Relaxed structures: SnS2 on MoS2

In the stack, the two sheets are strained by up to about 3% to share a cell.

The stack (Mo4S14Sn3), relaxed in r2SCAN+rVV10:
21
Lattice="6.3404 0 0 -3.1702 5.4909 0 0 0 23.4627" pbc="T T F"
S 0 1.83 6.999
S 3.17 1.83 6.999
S -1.585 4.576 6.998
S 1.585 4.576 6.998
Mo 0 0 8.556
Mo 3.171 0 8.556
Mo -1.585 2.746 8.556
Mo 1.585 2.745 8.556
S -0.002 1.831 10.114
S 3.171 1.831 10.116
S -1.584 4.579 10.109
S 1.586 4.572 10.112
S 4.536 0.173 13.529
S 1.368 2.001 13.527
S -1.805 3.827 13.531
Sn 0.31 0.17 14.997
Sn 3.481 2 14.996
Sn 0.31 3.83 14.996
S 2.423 0.17 16.462
S -0.746 2 16.463
S 2.423 3.831 16.463
